Relaxed structures from a DFT study of B substituting for Si at the (101) twin boundary in MnP-type NiSi

They can include metastable forms and reference structures, such as a clean host or a free molecule. Learned potentials proposed many of the starting structures, and made any amorphous part.

A periodic cell (BNi112Si111), relaxed in r2SCAN with the first 40 atoms held:
224
Lattice="6.6893 7.5588 0 -6.6893 7.5588 0 0 0 26.6576" pbc="T T T"
Si -4.18 5.128 0.208
Si 2.509 5.129 0.208
Si -0.836 4.463 0.3
Ni -2.244 6.385 0.345
Ni 0.572 6.385 0.345
Ni 4.445 6.385 0.345
Si -0.836 12.023 0.3
Ni 0.572 13.943 0.345
Ni -2.636 4.137 1.7
Ni 0.964 4.137 1.699
Ni -2.636 11.696 1.7
Ni 0.964 11.696 1.699
Si 0.841 1.821 1.822
Ni -4.182 7.773 1.778
Ni 2.507 7.773 1.778
Si -2.514 9.378 1.822
Si 0.841 9.38 1.822
Si 4.175 9.378 1.822
Ni -0.835 7.816 1.908
Ni 5.854 7.816 1.908
Ni -0.835 4.036 24.75
Ni -0.835 11.595 24.75
Si -2.514 5.599 24.836
Si 0.841 5.6 24.835
Si 4.175 5.599 24.836
Si 0.841 13.159 24.835
Ni 2.507 3.994 24.88
Ni 2.507 11.553 24.88
Ni -5.725 7.917 24.958
Ni -2.636 7.916 24.958
Ni 0.964 7.916 24.958
Ni 4.053 7.916 24.958
Ni -2.244 2.605 26.313
Ni 0.572 2.605 26.313
Ni -2.244 10.165 26.313
Ni 0.572 10.164 26.313
Si -0.836 8.243 26.357
Si 5.853 8.243 26.357
Si -4.18 8.908 26.449
Si 2.509 8.908 26.449
Si -2.506 6.305 2.587
Si 0.837 6.302 2.588
Si 4.183 6.301 2.585
Si 0.826 13.86 2.589
Si -0.834 4.368 3.195
Si -0.839 11.925 3.203
Si 2.51 4.399 3.323
Si 2.505 11.963 3.316
Si -4.185 8.858 3.837
Si 2.51 8.859 3.83
Si -0.841 1.3 3.887
Si -0.833 8.855 3.892
Ni -2.505 2.867 4.025
Ni 0.829 2.863 4.032
Ni -2.503 10.419 4.035
Ni 0.83 10.422 4.032
Ni -4.187 6.607 4.138
Ni -0.832 6.571 4.143
Ni 2.515 6.606 4.142
Ni -0.847 14.131 4.148
Ni -0.833 4.369 5.505
Ni -5.864 8.214 5.472
Ni -2.513 8.21 5.463
Ni 0.861 8.214 5.471
Ni 4.175 8.206 5.467
Ni -0.84 11.926 5.516
Ni 2.508 11.928 5.546
Ni 2.516 4.367 5.556
Si -2.506 5.948 5.685
Si 0.843 5.953 5.698
Si 4.183 5.959 5.731
Si 0.829 13.513 5.698
Si -2.507 2.852 6.292
Si 0.824 2.857 6.304
Si -2.506 10.409 6.309
Si 0.842 10.415 6.305
Si -4.192 8.488 7.038
Si -0.824 8.482 7.033
Si 2.535 8.479 7.064
Si 5.827 8.474 7.059
Si -0.831 5.4 7.638
Si -4.19 5.408 7.652
Si 2.51 5.398 7.666
Si -0.84 12.949 7.653
Ni -5.87 6.983 7.83
Ni -2.509 6.986 7.79
Ni 0.847 6.982 7.83
Ni -0.85 3.137 7.87
Ni 2.499 3.128 7.874
Ni 4.181 6.958 7.92
Ni -0.829 10.683 7.87
Ni 2.52 10.7 7.875
Ni -2.506 4.766 9.195
Ni 0.841 4.772 9.189
Ni 4.183 4.752 9.2
Ni 0.829 12.331 9.189
Ni -4.198 8.483 9.304
Ni -0.817 8.482 9.305
Ni 2.607 8.457 9.328
Ni 5.756 8.456 9.328
Si 0.795 2.459 9.44
Si 0.877 10.018 9.441
Si -2.508 10.05 9.486
Si 4.181 10.089 9.509
B 4.181 6.881 9.985
Si -2.508 6.967 10.027
Si -5.909 7.002 10.136
Si 0.891 7.001 10.136
Si -4.2 5.063 10.736
Si -0.816 5.064 10.736
Si 2.546 5.082 10.713
Si -0.872 12.642 10.714
Ni 0.842 3.539 11.402
Ni 0.828 11.097 11.403
Si -0.862 1.981 11.489
Ni 2.791 7.208 11.544
Ni 5.57 7.209 11.545
Si -4.182 9.533 11.491
Si -0.836 9.532 11.491
Si 2.532 9.54 11.49
Ni -2.508 11.13 11.539
Ni -2.509 3.622 11.556
Ni -4.094 7.217 11.614
Ni -0.923 7.217 11.615
Ni -0.542 4.988 12.975
Ni 2.25 4.96 12.957
Si -5.931 6.912 12.957
Si 0.914 6.912 12.958
Ni -0.578 12.519 12.958
Ni 2.214 12.547 12.975
Si -2.509 6.209 13.079
Si 4.18 6.204 13.123
Si -2.508 9.965 13.516
Si 4.181 10.019 13.523
Ni -0.589 1.189 13.647
Si 0.836 3.108 13.608
Ni 2.261 8.748 13.647
Si 0.838 10.667 13.609
Ni -4.462 8.736 13.651
Ni -0.554 8.736 13.651
Ni -0.961 3.437 15.012
Ni 2.64 3.418 15.01
Ni -0.968 10.977 15.009
Ni 2.634 10.995 15.013
Si 2.519 5.733 15.133
Si -4.179 5.753 15.139
Si -0.84 5.752 15.139
Ni -2.509 7.349 15.076
Ni 4.18 7.347 15.103
Si -0.849 13.292 15.134
Ni -5.872 7.301 15.197
Ni 0.854 7.301 15.197
Si -0.834 1.268 15.892
Si -4.19 8.808 15.892
Si -0.826 8.809 15.891
Si 2.507 8.826 15.893
Si 0.839 3.195 16.508
Si 0.833 10.754 16.508
Si -2.507 3.17 16.629
Si -2.507 10.715 16.629
Si -2.508 6.263 17.137
Si 0.841 6.268 17.187
Si 4.181 6.262 17.151
Si 0.832 13.827 17.187
Ni -0.826 4.703 17.342
Ni 2.504 4.697 17.343
Ni -0.83 12.256 17.343
Ni 2.5 12.263 17.342
Ni -2.506 8.512 17.445
Ni 4.183 8.519 17.447
Ni 0.832 0.99 17.451
Ni 0.84 8.549 17.451
Ni 0.834 3.199 18.82
Ni -4.177 6.912 18.771
Ni -0.84 6.909 18.775
Ni 2.513 6.912 18.774
Ni 5.848 6.909 18.778
Ni 0.834 10.757 18.82
Ni -2.509 3.201 18.859
Ni -2.509 10.757 18.859
Si -0.836 1.611 19.012
Si -4.184 9.175 18.995
Si -0.836 9.168 19.009
Si 2.507 9.177 18.999
Si -0.832 4.706 19.616
Si 2.506 4.711 19.613
Si -0.833 12.264 19.617
Si 2.505 12.27 19.612
Si -5.856 6.638 20.349
Si 0.833 6.638 20.349
Si -2.506 6.633 20.351
Si 4.183 6.633 20.354
Si 0.836 2.174 20.955
Si -2.507 9.725 20.967
Si 0.836 9.733 20.955
Si 4.183 9.726 20.969
Ni -4.18 8.143 21.106
Ni -0.834 8.144 21.146
Ni 2.509 8.143 21.107
Ni 5.855 8.145 21.147
Ni -2.514 4.432 21.192
Ni 0.842 4.434 21.189
Ni -2.514 11.989 21.192
Ni 0.842 11.993 21.189
Ni -0.836 2.793 22.514
Ni -4.183 10.386 22.519
Ni -0.836 10.351 22.513
Ni 2.506 10.387 22.52
Ni -5.86 6.643 22.624
Ni -2.504 6.642 22.623
Ni 0.83 6.643 22.624
Ni 4.185 6.642 22.625
Si -4.182 5.079 22.825
Si -0.837 5.078 22.769
Si 2.508 5.079 22.825
Si -0.837 12.637 22.769
Si -4.182 8.179 23.337
Si 2.507 8.18 23.338
Si -0.836 8.145 23.458
Si 5.853 8.146 23.459
Si 0.832 2.522 24.07
Si -2.506 10.082 24.071
Si 0.832 10.08 24.071
Si 4.184 10.082 24.071

A periodic cell (BNi112Si111), relaxed in r2SCAN with the first 40 atoms held:
224
Lattice="6.6893 7.5588 0 -6.6893 7.5588 0 0 0 26.6576" pbc="T T T"
Si -4.18 5.128 0.208
Si 2.509 5.129 0.208
Si -0.836 4.463 0.3
Ni -2.244 6.385 0.345
Ni 0.572 6.385 0.345
Ni 4.445 6.385 0.345
Si -0.836 12.023 0.3
Ni 0.572 13.943 0.345
Ni -2.636 4.137 1.7
Ni 0.964 4.137 1.699
Ni -2.636 11.696 1.7
Ni 0.964 11.696 1.699
Si 0.841 1.821 1.822
Ni -4.182 7.773 1.778
Ni 2.507 7.773 1.778
Si -2.514 9.378 1.822
Si 0.841 9.38 1.822
Si 4.175 9.378 1.822
Ni -0.835 7.816 1.908
Ni 5.854 7.816 1.908
Ni -0.835 4.036 24.75
Ni -0.835 11.595 24.75
Si -2.514 5.599 24.836
Si 0.841 5.6 24.835
Si 4.175 5.599 24.836
Si 0.841 13.159 24.835
Ni 2.507 3.994 24.88
Ni 2.507 11.553 24.88
Ni -5.725 7.917 24.958
Ni -2.636 7.916 24.958
Ni 0.964 7.916 24.958
Ni 4.053 7.916 24.958
Ni -2.244 2.605 26.313
Ni 0.572 2.605 26.313
Ni -2.244 10.165 26.313
Ni 0.572 10.164 26.313
Si -0.836 8.243 26.357
Si 5.853 8.243 26.357
Si -4.18 8.908 26.449
Si 2.509 8.908 26.449
Si -2.506 6.302 2.588
Si 0.832 6.301 2.587
Si 4.182 6.303 2.585
Si 0.832 13.86 2.586
Si -0.836 4.367 3.199
Si -0.836 11.926 3.191
Si 2.509 4.4 3.321
Si 2.506 11.959 3.322
Si -4.183 8.859 3.831
Si 2.508 8.86 3.83
Si -0.836 1.302 3.888
Si -0.836 8.852 3.889
Ni -2.505 2.865 4.033
Ni 0.831 2.865 4.033
Ni -2.502 10.42 4.026
Ni 0.827 10.42 4.027
Ni -4.184 6.606 4.138
Ni -0.835 6.567 4.146
Ni 2.506 6.606 4.138
Ni -0.837 14.134 4.139
Ni -0.832 4.366 5.511
Ni -5.845 8.221 5.467
Ni -2.518 8.202 5.459
Ni 0.847 8.205 5.464
Ni 4.174 8.218 5.461
Ni -0.834 11.923 5.496
Ni 2.518 4.365 5.554
Ni 2.5 11.924 5.555
Si -2.513 5.938 5.692
Si 0.844 5.946 5.707
Si 4.181 5.954 5.684
Si 0.838 13.52 5.699
Si -2.512 2.861 6.306
Si 0.842 2.866 6.313
Si -2.502 10.401 6.289
Si 0.828 10.407 6.296
Si -4.185 8.488 7.046
Si -0.834 8.465 7.031
Si 2.508 8.489 7.044
Si 5.856 8.498 7.036
Si -0.836 5.397 7.649
Si -0.839 12.959 7.591
Si -4.234 5.387 7.694
Si 2.558 5.388 7.692
Ni -5.868 6.987 7.844
Ni -2.529 6.968 7.789
Ni 0.854 6.969 7.829
Ni 4.19 6.989 7.801
Ni -0.842 3.138 7.875
Ni 2.544 3.134 7.883
Ni -0.845 10.676 7.858
Ni 2.489 10.691 7.88
Ni -2.529 4.737 9.192
Ni 0.862 4.774 9.187
Ni -4.187 8.489 9.317
Ni -0.827 8.453 9.298
Ni 2.501 8.491 9.314
Ni 5.861 8.487 9.313
Ni -2.317 12.321 9.27
Ni 0.652 12.365 9.257
Si 0.845 2.492 9.443
Si 0.809 10.052 9.442
Si -2.48 10.048 9.502
Si 4.173 10.048 9.503
Si -2.521 6.931 10.016
Si 4.217 6.919 10.034
Si 0.849 6.961 10.135
Si -5.907 6.942 10.166
Si -4.242 5.031 10.715
Si -0.83 5.029 10.726
Si 2.57 5.018 10.725
B -0.81 12.686 10.828
Ni 0.852 3.541 11.412
Ni 0.723 11.139 11.39
Si -0.844 1.976 11.502
Ni -2.529 3.586 11.538
Si -0.836 9.486 11.497
Si -4.125 9.57 11.501
Si 2.458 9.572 11.503
Ni -2.37 11.185 11.516
Ni -4.066 7.215 11.618
Ni -0.962 7.189 11.621
Ni 2.635 7.221 11.614
Ni 5.726 7.194 11.631
Ni -0.611 12.553 12.883
Ni -0.574 4.964 12.972
Ni 2.251 4.972 12.97
Si -5.855 6.891 13.022
Si 0.84 6.886 13.019
Ni 2.238 12.527 12.961
Si -2.515 6.221 13.109
Si 4.169 6.241 13.105
Si 4.168 10.015 13.52
Si -2.496 10.051 13.501
Si 0.841 3.111 13.615
Si 0.812 10.68 13.588
Ni -0.581 1.196 13.665
Ni -0.585 8.734 13.668
Ni -4.427 8.763 13.655
Ni 2.229 8.76 13.659
Ni -0.96 3.433 15.016
Ni 2.64 3.438 15.019
Ni -0.965 11.009 15.006
Ni 2.614 10.995 15.014
Si -0.845 5.747 15.142
Si -4.182 5.75 15.137
Si 2.514 5.754 15.142
Ni -2.51 7.347 15.102
Ni 4.177 7.364 15.096
Si -0.837 13.32 15.098
Ni -5.848 7.325 15.222
Ni 0.832 7.312 15.226
Si -0.833 1.273 15.905
Si -4.178 8.832 15.899
Si -0.837 8.832 15.9
Si 2.497 8.831 15.9
Si 0.839 3.207 16.514
Si 0.826 10.765 16.514
Si -2.516 3.175 16.626
Si -2.503 10.733 16.635
Si 4.183 6.274 17.141
Si -2.511 6.267 17.152
Si 0.835 6.27 17.205
Si 0.834 13.836 17.199
Ni -0.832 4.703 17.347
Ni 2.507 4.708 17.348
Ni -0.83 12.273 17.343
Ni 2.496 12.265 17.346
Ni 4.178 8.526 17.449
Ni 0.838 1.001 17.457
Ni -2.506 8.523 17.453
Ni 0.83 8.557 17.458
Ni 0.834 3.204 18.824
Ni -4.177 6.918 18.778
Ni -0.845 6.913 18.782
Ni 2.514 6.918 18.777
Ni 5.845 6.916 18.779
Ni 0.831 10.763 18.824
Ni -2.513 3.205 18.86
Ni -2.509 10.765 18.865
Si -0.838 1.617 19.012
Si -4.183 9.183 19.003
Si -0.838 9.174 19.017
Si 2.504 9.182 19.001
Si -0.835 4.708 19.62
Si 2.506 4.715 19.617
Si -0.834 12.27 19.618
Si 2.504 12.274 19.616
Si -5.858 6.643 20.351
Si -2.508 6.636 20.357
Si 0.832 6.642 20.352
Si 4.183 6.637 20.356
Si 0.835 2.178 20.957
Si -2.507 9.729 20.972
Si 0.835 9.737 20.958
Si 4.181 9.729 20.969
Ni -4.182 8.147 21.11
Ni 2.507 8.147 21.109
Ni 5.854 8.149 21.148
Ni -2.516 4.434 21.195
Ni 0.841 4.438 21.191
Ni -0.835 8.147 21.15
Ni -2.513 11.994 21.195
Ni 0.84 11.997 21.191
Ni -0.837 2.795 22.515
Ni -4.183 10.389 22.521
Ni -0.836 10.353 22.516
Ni 2.506 10.389 22.521
Ni -5.86 6.645 22.626
Ni -2.505 6.644 22.627
Ni 0.83 6.644 22.626
Ni 4.185 6.644 22.626
Si -4.183 5.081 22.826
Si -0.837 5.08 22.771
Si 2.507 5.081 22.826
Si -0.837 12.639 22.771
Si -4.182 8.181 23.34
Si 2.507 8.181 23.339
Si -0.836 8.146 23.461
Si 5.853 8.147 23.459
Si 0.831 2.522 24.071
Si -2.506 10.082 24.072
Si 0.832 10.081 24.072
Si 4.183 10.082 24.072

A periodic cell (BNi112Si111), relaxed in r2SCAN with the first 40 atoms held:
224
Lattice="6.6893 7.5588 0 -6.6893 7.5588 0 0 0 26.6576" pbc="T T T"
Si -4.18 5.128 0.208
Si 2.509 5.129 0.208
Si -0.836 4.463 0.3
Ni -2.244 6.385 0.345
Ni 0.572 6.385 0.345
Ni 4.445 6.385 0.345
Si -0.836 12.023 0.3
Ni 0.572 13.943 0.345
Ni -2.636 4.137 1.7
Ni 0.964 4.137 1.699
Ni -2.636 11.696 1.7
Ni 0.964 11.696 1.699
Si 0.841 1.821 1.822
Ni -4.182 7.773 1.778
Ni 2.507 7.773 1.778
Si -2.514 9.378 1.822
Si 0.841 9.38 1.822
Si 4.175 9.378 1.822
Ni -0.835 7.816 1.908
Ni 5.854 7.816 1.908
Ni -0.835 4.036 24.75
Ni -0.835 11.595 24.75
Si -2.514 5.599 24.836
Si 0.841 5.6 24.835
Si 4.175 5.599 24.836
Si 0.841 13.159 24.835
Ni 2.507 3.994 24.88
Ni 2.507 11.553 24.88
Ni -5.725 7.917 24.958
Ni -2.636 7.916 24.958
Ni 0.964 7.916 24.958
Ni 4.053 7.916 24.958
Ni -2.244 2.605 26.313
Ni 0.572 2.605 26.313
Ni -2.244 10.165 26.313
Ni 0.572 10.164 26.313
Si -0.836 8.243 26.357
Si 5.853 8.243 26.357
Si -4.18 8.908 26.449
Si 2.509 8.908 26.449
Si -2.506 6.302 2.588
Si 0.83 6.302 2.585
Si 4.183 6.304 2.585
Si 0.831 13.86 2.588
Si -0.835 4.365 3.201
Si -0.838 11.925 3.201
Si 2.507 4.404 3.312
Si 2.507 11.96 3.32
Si -4.183 8.853 3.833
Si 2.506 8.863 3.833
Si -0.837 1.3 3.886
Si -0.836 8.859 3.886
Ni -2.504 2.865 4.033
Ni 0.832 2.862 4.027
Ni -2.508 10.42 4.026
Ni 0.828 10.425 4.033
Ni -4.184 6.603 4.141
Ni -0.836 6.571 4.144
Ni 2.504 6.612 4.133
Ni -0.837 14.13 4.144
Ni -0.824 4.366 5.515
Ni 2.507 4.364 5.537
Ni -5.852 8.205 5.464
Ni -2.509 8.202 5.459
Ni 0.84 8.222 5.468
Ni 4.175 8.219 5.461
Ni -0.845 11.925 5.514
Ni 2.507 11.925 5.552
Si -2.5 5.938 5.692
Si 0.834 5.962 5.701
Si 4.182 5.955 5.686
Si 0.827 13.505 5.707
Si 0.837 2.849 6.297
Si -2.502 2.862 6.306
Si -2.511 10.402 6.289
Si 0.823 10.427 6.312
Si -4.184 8.473 7.035
Si -0.833 8.484 7.042
Si 2.504 8.504 7.041
Si 5.853 8.484 7.039
Si 2.507 5.411 7.605
Si -4.185 5.404 7.662
Si -0.789 5.381 7.68
Si -0.888 12.943 7.68
Ni -5.876 6.97 7.829
Ni -2.491 6.97 7.79
Ni 0.841 6.988 7.844
Ni 4.17 6.99 7.802
Ni -0.821 3.13 7.876
Ni 2.516 3.122 7.863
Ni -0.875 10.692 7.879
Ni 2.511 10.701 7.88
Ni -2.485 4.738 9.193
Ni 0.808 12.334 9.188
Ni 1.017 4.807 9.259
Ni 3.993 4.764 9.271
Ni -4.189 8.454 9.298
Ni -0.831 8.49 9.317
Ni 2.501 8.488 9.313
Ni 5.861 8.491 9.315
Si 0.862 2.495 9.442
Si 0.825 10.052 9.444
Si 4.188 10.048 9.504
Si -2.538 10.05 9.502
Si -2.496 6.931 10.016
Si 4.144 6.92 10.035
Si -5.868 6.962 10.136
Si 0.885 6.944 10.166
Si -4.188 5.028 10.727
Si -0.776 5.032 10.716
Si -0.898 12.579 10.726
B 2.484 5.128 10.829
Ni 0.947 3.58 11.391
Ni 0.816 11.101 11.412
Si -0.789 2.014 11.503
Ni -2.492 3.586 11.539
Si -4.184 9.487 11.498
Si 2.512 9.537 11.502
Si -0.897 9.571 11.502
Ni -2.651 11.187 11.517
Ni -4.056 7.19 11.621
Ni -0.955 7.217 11.62
Ni 2.632 7.194 11.63
Ni 5.726 7.223 11.615
Ni 2.28 4.996 12.884
Ni -0.566 4.969 12.962
Si -5.857 6.886 13.019
Si 0.836 6.893 13.022
Ni -0.582 12.531 12.971
Ni 2.244 12.524 12.973
Si -2.504 6.22 13.11
Si 4.189 6.243 13.105
Si 4.192 10.014 13.521
Si -2.523 10.053 13.502
Si 0.86 3.122 13.589
Si 0.83 10.671 13.616
Ni -0.557 1.202 13.659
Ni -4.433 8.734 13.669
Ni -0.592 8.765 13.656
Ni 2.251 8.756 13.665
Ni -0.943 3.437 15.012
Ni 2.636 3.451 15.008
Ni -0.97 10.999 15.018
Ni 2.631 10.992 15.018
Si -4.176 5.748 15.142
Si -0.839 5.75 15.138
Si 2.505 5.762 15.098
Ni -2.509 7.348 15.102
Ni 4.182 7.365 15.096
Si -0.846 13.314 15.142
Ni -5.852 7.313 15.227
Ni 0.828 7.326 15.223
Si -0.826 1.273 15.9
Si -4.181 8.832 15.902
Si -0.84 8.834 15.899
Si 2.504 8.832 15.906
Si 0.844 3.207 16.514
Si 0.831 10.767 16.514
Si -2.5 3.176 16.626
Si -2.513 10.734 16.636
Si 4.178 6.275 17.142
Si -2.506 6.268 17.152
Si 0.837 6.278 17.199
Si 0.836 13.829 17.206
Ni -0.824 4.707 17.347
Ni 2.502 4.715 17.343
Ni -0.835 12.268 17.348
Ni 2.504 12.263 17.348
Ni 4.186 8.527 17.449
Ni 0.839 0.999 17.459
Ni -2.508 8.523 17.453
Ni 0.831 8.561 17.457
Ni 0.835 3.205 18.824
Ni -4.175 6.917 18.779
Ni -0.843 6.915 18.782
Ni 2.514 6.92 18.775
Ni 5.846 6.915 18.782
Ni 0.832 10.764 18.824
Ni -2.506 3.206 18.86
Ni -2.51 10.766 18.866
Si -0.835 1.616 19.014
Si -4.182 9.182 19.004
Si -0.838 9.175 19.017
Si 2.507 9.184 18.999
Si -0.832 4.71 19.621
Si 2.505 4.718 19.613
Si -0.834 12.27 19.622
Si 2.507 12.273 19.616
Si -5.857 6.643 20.352
Si -2.506 6.636 20.357
Si 0.833 6.644 20.352
Si 4.183 6.638 20.356
Si 0.836 2.179 20.958
Si -2.507 9.73 20.972
Si 0.836 9.737 20.958
Si 4.183 9.73 20.969
Ni -4.181 8.147 21.11
Ni 2.509 8.148 21.108
Ni 5.855 8.149 21.149
Ni -2.513 4.435 21.195
Ni 0.843 4.439 21.191
Ni -0.834 8.148 21.15
Ni -2.515 11.995 21.195
Ni 0.842 11.997 21.191
Ni -0.836 2.795 22.515
Ni -4.183 10.389 22.522
Ni -0.836 10.354 22.515
Ni 2.506 10.389 22.521
Ni -5.86 6.645 22.626
Ni -2.504 6.644 22.627
Ni 0.83 6.645 22.626
Ni 4.185 6.644 22.626
Si -4.182 5.082 22.826
Si -0.836 5.08 22.771
Si 2.507 5.082 22.827
Si -0.837 12.639 22.771
Si -4.182 8.181 23.34
Si 2.508 8.182 23.339
Si -0.836 8.147 23.461
Si 5.853 8.147 23.46
Si 0.832 2.522 24.072
Si -2.506 10.082 24.072
Si 0.832 10.081 24.071
Si 4.184 10.083 24.072

A periodic cell (BNi112Si111), relaxed in r2SCAN with the first 40 atoms held:
224
Lattice="6.6893 7.5588 0 -6.6893 7.5588 0 0 0 26.6576" pbc="T T T"
Si -4.18 5.128 0.208
Si 2.509 5.129 0.208
Si -0.836 4.463 0.3
Ni -2.244 6.385 0.345
Ni 0.572 6.385 0.345
Ni 4.445 6.385 0.345
Si -0.836 12.023 0.3
Ni 0.572 13.943 0.345
Ni -2.636 4.137 1.7
Ni 0.964 4.137 1.699
Ni -2.636 11.696 1.7
Ni 0.964 11.696 1.699
Si 0.841 1.821 1.822
Ni -4.182 7.773 1.778
Ni 2.507 7.773 1.778
Si -2.514 9.378 1.822
Si 0.841 9.38 1.822
Si 4.175 9.378 1.822
Ni -0.835 7.816 1.908
Ni 5.854 7.816 1.908
Ni -0.835 4.036 24.75
Ni -0.835 11.595 24.75
Si -2.514 5.599 24.836
Si 0.841 5.6 24.835
Si 4.175 5.599 24.836
Si 0.841 13.159 24.835
Ni 2.507 3.994 24.88
Ni 2.507 11.553 24.88
Ni -5.725 7.917 24.958
Ni -2.636 7.916 24.958
Ni 0.964 7.916 24.958
Ni 4.053 7.916 24.958
Ni -2.244 2.605 26.313
Ni 0.572 2.605 26.313
Ni -2.244 10.165 26.313
Ni 0.572 10.164 26.313
Si -0.836 8.243 26.357
Si 5.853 8.243 26.357
Si -4.18 8.908 26.449
Si 2.509 8.908 26.449
Si -2.506 6.304 2.585
Si 0.835 6.302 2.584
Si 4.184 6.304 2.587
Si 0.832 13.861 2.585
Si -0.834 4.368 3.19
Si -0.835 11.927 3.197
Si 2.508 4.405 3.317
Si 2.509 11.962 3.317
Si -4.181 8.863 3.828
Si 2.511 8.863 3.833
Si -0.839 1.303 3.884
Si -0.829 8.865 3.882
Ni -2.503 2.867 4.031
Ni 0.83 2.867 4.024
Ni -2.503 10.428 4.025
Ni 0.834 10.427 4.033
Ni -4.183 6.61 4.133
Ni -0.831 6.575 4.136
Ni 2.508 6.612 4.137
Ni -0.835 14.134 4.141
Ni -2.501 8.22 5.442
Ni -0.824 4.366 5.497
Ni 2.508 4.375 5.546
Ni -5.853 8.219 5.451
Ni 0.847 8.227 5.469
Ni 4.18 8.218 5.466
Ni -0.833 11.933 5.507
Ni 2.513 11.927 5.546
Si -2.498 5.947 5.667
Si 0.839 5.966 5.697
Si 4.185 5.956 5.688
Si 0.837 13.519 5.7
Si -2.493 2.863 6.305
Si 0.832 2.86 6.298
Si -2.505 10.425 6.294
Si 0.835 10.435 6.312
Si -0.825 0.931 7.044
Si -4.179 8.499 6.996
Si -0.832 8.514 7.028
Si 2.511 8.501 7.048
Si -4.166 5.412 7.646
Si -0.834 5.387 7.626
Si -0.823 12.966 7.645
Si 2.502 5.416 7.658
Ni -2.485 6.984 7.748
Ni -5.844 6.984 7.826
Ni 0.823 6.996 7.826
Ni 4.181 6.991 7.796
Ni -0.82 3.13 7.883
Ni 2.51 3.151 7.856
Ni -0.856 10.705 7.878
Ni 2.525 10.705 7.881
Ni -2.5 4.737 9.211
Ni 0.815 4.798 9.188
Ni 4.198 4.791 9.183
Ni -4.155 8.494 9.213
Ni 0.878 12.364 9.203
Ni -0.812 0.924 9.313
Ni -0.856 8.512 9.302
Ni 2.491 8.499 9.316
Si 0.827 10.067 9.443
Si 0.89 2.482 9.488
Si 4.197 10.039 9.524
Si -2.571 10.086 9.554
Si -2.534 6.972 9.956
Si 4.182 6.981 10.039
Si 0.776 7.011 10.148
Si -5.725 7.072 10.169
Si 2.49 5.064 10.723
Si -0.78 12.665 10.727
Si -4.163 5.031 10.781
Si -0.835 5.045 10.773
Ni 0.837 3.601 11.408
Ni 0.81 11.099 11.421
Si -0.746 1.981 11.503
Si 2.504 9.549 11.512
Si -0.945 9.597 11.477
Ni -2.473 11.316 11.491
Ni -2.476 3.562 11.589
Ni 2.586 7.225 11.624
Ni 5.785 7.225 11.622
Ni -3.874 7.177 11.714
Ni -1.1 7.249 11.681
Ni 2.281 4.932 12.97
Ni -0.531 4.956 13.018
Si -5.771 6.926 12.991
Si 0.806 6.878 13.018
Ni 2.2 12.469 13.012
Ni -0.522 12.568 12.997
Si 4.196 6.224 13.065
B -2.576 8.102 13.114
Si -2.513 5.946 13.194
Si -2.612 10.257 13.426
Si 4.193 9.904 13.545
Si 0.866 3.091 13.594
Si 0.794 10.637 13.625
Ni -0.51 1.176 13.666
Ni -0.693 8.735 13.661
Ni 2.208 8.728 13.669
Ni -4.402 8.762 13.701
Ni -0.941 3.389 15.024
Ni 2.617 10.94 15.029
Ni -1.004 10.98 15.014
Ni 2.622 3.43 15.06
Si 2.503 5.75 15.126
Ni -2.497 7.293 15.098
Ni 4.178 7.352 15.071
Si -4.196 5.7 15.184
Si -0.823 5.696 15.199
Ni -5.848 7.282 15.231
Ni 0.808 7.304 15.23
Si -0.861 13.296 15.161
Si -0.821 1.234 15.91
Si -4.188 8.8 15.924
Si -0.852 8.822 15.92
Si 2.492 8.795 15.914
Si 0.833 3.176 16.536
Si 0.812 10.743 16.516
Si -2.506 3.145 16.63
Si -2.517 10.698 16.653
Si 4.172 6.262 17.14
Si -2.51 6.232 17.176
Si 0.831 6.253 17.215
Si 0.827 13.803 17.218
Ni -0.827 4.671 17.368
Ni 2.502 4.697 17.353
Ni -0.849 12.249 17.355
Ni 2.494 12.23 17.357
Ni 0.835 0.969 17.477
Ni -2.513 8.49 17.464
Ni 0.822 8.537 17.466
Ni 4.18 8.503 17.454
Ni 0.832 3.186 18.837
Ni -4.18 6.897 18.788
Ni -0.845 6.895 18.796
Ni 2.51 6.905 18.779
Ni 5.84 6.899 18.788
Ni 0.824 10.746 18.826
Ni -2.513 3.188 18.865
Ni -2.513 10.749 18.878
Si -0.842 1.6 19.022
Si -4.185 9.164 19.014
Si -0.843 9.156 19.024
Si 2.501 9.169 19.003
Si -0.835 4.691 19.638
Si 2.504 4.702 19.622
Si -0.839 12.256 19.629
Si 2.499 12.255 19.626
Si -5.862 6.629 20.357
Si -2.51 6.621 20.364
Si 0.833 6.627 20.358
Si 4.178 6.625 20.361
Si 0.834 2.164 20.968
Si -2.51 9.717 20.979
Si 0.832 9.726 20.963
Si 4.179 9.717 20.975
Ni -4.184 8.133 21.116
Ni 2.504 8.137 21.112
Ni -2.519 4.422 21.202
Ni 0.844 4.425 21.201
Ni -0.836 8.135 21.156
Ni 5.851 8.136 21.155
Ni -2.517 11.984 21.203
Ni 0.836 11.985 21.198
Ni -0.838 2.789 22.518
Ni -0.838 10.347 22.518
Ni -4.183 10.382 22.525
Ni 2.504 10.384 22.522
Ni -5.862 6.64 22.63
Ni -2.506 6.638 22.631
Ni 0.829 6.64 22.63
Ni 4.182 6.64 22.63
Si -4.185 5.077 22.828
Si -0.838 5.076 22.771
Si 2.507 5.077 22.829
Si -0.84 12.635 22.772
Si -4.182 8.178 23.343
Si 2.506 8.179 23.341
Si -0.837 8.143 23.464
Si 5.851 8.144 23.464
Si 0.831 2.521 24.073
Si -2.506 10.081 24.074
Si 0.831 10.08 24.073
Si 4.182 10.081 24.073
